Tetragonal SrPt2SnGe from first principles

The starting structure is a guess, made by putting other elements into another crystal's structure, and relaxing or resizing it with learned potentials.

How was it computed?
Structure relaxed by r2SCAN in our DFT code. Relaxed separately: the machine-learned potential PET-OMAD-S.

Computing times, on virtual CPUs of a shared AMD EPYC server
Method | k-points | One run
r2SCAN (our DFT code) | 7×7×3 | 56 s on 1 CPU
r2SCAN (VASP) | 7×7×3 | not given
HLE17 (VASP) | 7×7×3 | not given
r2SCAN+SOC (our DFT code) | 7×7×3 | 62 s on 2 CPUs
HSE06 (our DFT code) | 7×7×3 | 98 s on 6 CPUs
HSE12s+SOC (our DFT code) | 7×7×3 | 3.9 min on 16 CPUs
PET-OMAD-S | n/a | under 1 s on 1 CPU
One run is the wall time to compute the 10-atom cell from scratch, at fixed geometry with those k-points, plus any analysis of its bands, orbitals and charges, which differs between methods.

A machine-learned potential finds that this structure, once disturbed, distorts and gains at least 14 meV per atom. The density of states is a broadened average over interpolated bands, and can be 20% or more from the value at the Fermi level itself.

What does the calculation predict?
Property | r2SCAN | PET-OMAD-S
Formation energy (eV/atom) | −0.856 | −0.804
Volume per atom (Å³) | 21.23 | 20.82
Density of states at E_F (states/eV per atom) | 0.43 | n/a

It has no band gap in r2SCAN. It has none in HSE06 or HSE12s+SOC either.

What is known of its stability?
At 0 K, PBEsol in our DFT code finds it unstable, with imaginary vibration at the zone centre (down to 28i cm⁻¹).

Where are the atoms?
The crystal is tetragonal, P4/nmm (No. 129, origin choice 1), with a = 4.528 Å, c = 10.354 Å. Its sites are Ge 2c (0, 1/2, 0.1147); Sr 2c (1/2, 0, 0.2374); Sn 2b (0, 0, 1/2); Pt 2a (0, 0, 0), 2c (0, 1/2, 0.3540).